Relaxed crystal structures

CsPd4S2 (Cmmm), relaxed in r2SCAN:
{"group": "Cmmm", "cell": {"a": 4.089, "b": 17.446, "c": 4.08}, "sites": [["Cs", "2a", 0, 0, 0], ["Pd", "4i", 0, 0.3088, 0], ["Pd", "4j", 0, 0.1948, 0.5], ["S", "4j", 0, 0.3746, 0.5]]}

CsPd5AlS2 (P4/mmm), relaxed in r2SCAN:
{"group": "P4/mmm", "cell": {"a": 3.993, "c": 10.768}, "sites": [["Al", "1a", 0, 0, 0], ["Pd", "1c", 0.5, 0.5, 0], ["Pd", "4i", 0, 0.5, 0.171], ["S", "2h", 0.5, 0.5, 0.2968], ["Cs", "1b", 0, 0, 0.5]]}

K2Pd5AlAs2 (I4/mmm), relaxed in r2SCAN:
{"group": "I4/mmm", "cell": {"a": 4.119, "c": 23.526}, "sites": [["Al", "2a", 0, 0, 0], ["Pd", "2b", 0, 0, 0.5], ["Pd", "8g", 0, 0.5, 0.0752], ["As", "4e", 0, 0, 0.3641], ["K", "4e", 0, 0, 0.1938]]}

K2YPd5As2 (I4/mmm), relaxed in r2SCAN:
{"group": "I4/mmm", "cell": {"a": 4.206, "c": 24.112}, "sites": [["Y", "2a", 0, 0, 0], ["Pd", "2b", 0, 0, 0.5], ["Pd", "8g", 0, 0.5, 0.083], ["As", "4e", 0, 0, 0.3605], ["K", "4e", 0, 0, 0.1952]]}

Cs2LaPd5As2 (I4/mmm), relaxed in r2SCAN:
{"group": "I4/mmm", "cell": {"a": 4.7, "c": 22.752}, "sites": [["La", "2a", 0, 0, 0], ["Pd", "2b", 0, 0, 0.5], ["Pd", "8g", 0, 0.5, 0.0787], ["As", "4e", 0, 0, 0.3821], ["Cs", "4e", 0, 0, 0.1947]]}

Cs2LaPd5As2 (Cmcm), relaxed in r2SCAN:
{"group": "Cmcm", "cell": {"a": 6.631, "b": 22.836, "c": 6.652}, "sites": [["Cs", "4c", 0, 0.0527, 0.25], ["Cs", "4c", 0, 0.4423, 0.25], ["La", "4c", 0, 0.2681, 0.25], ["Pd", "4c", 0, 0.75, 0.25], ["Pd", "16h", 0.2164, 0.1721, 0.0342], ["As", "4c", 0, 0.6344, 0.25], ["As", "4c", 0, 0.8649, 0.25]]}

Rb2LaPd5As2 (Cmcm), relaxed in r2SCAN:
{"group": "Cmcm", "cell": {"a": 6.591, "b": 21.375, "c": 6.669}, "sites": [["Rb", "4c", 0, 0.0451, 0.25], ["Rb", "4c", 0, 0.4466, 0.25], ["La", "4c", 0, 0.2673, 0.25], ["Pd", "4c", 0, 0.7501, 0.25], ["Pd", "16h", 0.2186, 0.1658, 0.0337], ["As", "4c", 0, 0.6244, 0.25], ["As", "4c", 0, 0.8726, 0.25]]}

CsRbLaPd5As2 (Cmcm), relaxed in r2SCAN:
{"group": "Cmcm", "cell": {"a": 6.675, "b": 21.971, "c": 6.604}, "sites": [["Rb", "4c", 0, 0.0507, 0.25], ["Cs", "4c", 0, 0.4487, 0.25], ["La", "4c", 0, 0.268, 0.25], ["Pd", "4c", 0, 0.7499, 0.25], ["Pd", "16h", 0.2154, 0.1686, 0.0325], ["As", "4c", 0, 0.6311, 0.25], ["As", "4c", 0, 0.8715, 0.25]]}

Rb2YPd5As2 (Cmcm), relaxed in r2SCAN:
{"group": "Cmcm", "cell": {"a": 6.184, "b": 22.105, "c": 6.629}, "sites": [["Rb", "4c", 0, 0.0489, 0.25], ["Rb", "4c", 0, 0.4441, 0.25], ["Y", "4c", 0, 0.2594, 0.25], ["Pd", "4c", 0, 0.7551, 0.25], ["Pd", "16h", 0.2429, 0.1691, 0.0292], ["As", "4c", 0, 0.6133, 0.25], ["As", "4c", 0, 0.8682, 0.25]]}

Rb2LaPd5As2 (I4/mmm), relaxed in r2SCAN:
{"group": "I4/mmm", "cell": {"a": 4.462, "c": 23.868}, "sites": [["Pd", "2a", 0, 0, 0], ["La", "2b", 0, 0, 0.5], ["Pd", "8g", 0, 0.5, 0.0859], ["As", "4e", 0, 0, 0.3665], ["Rb", "4e", 0, 0, 0.1963]]}
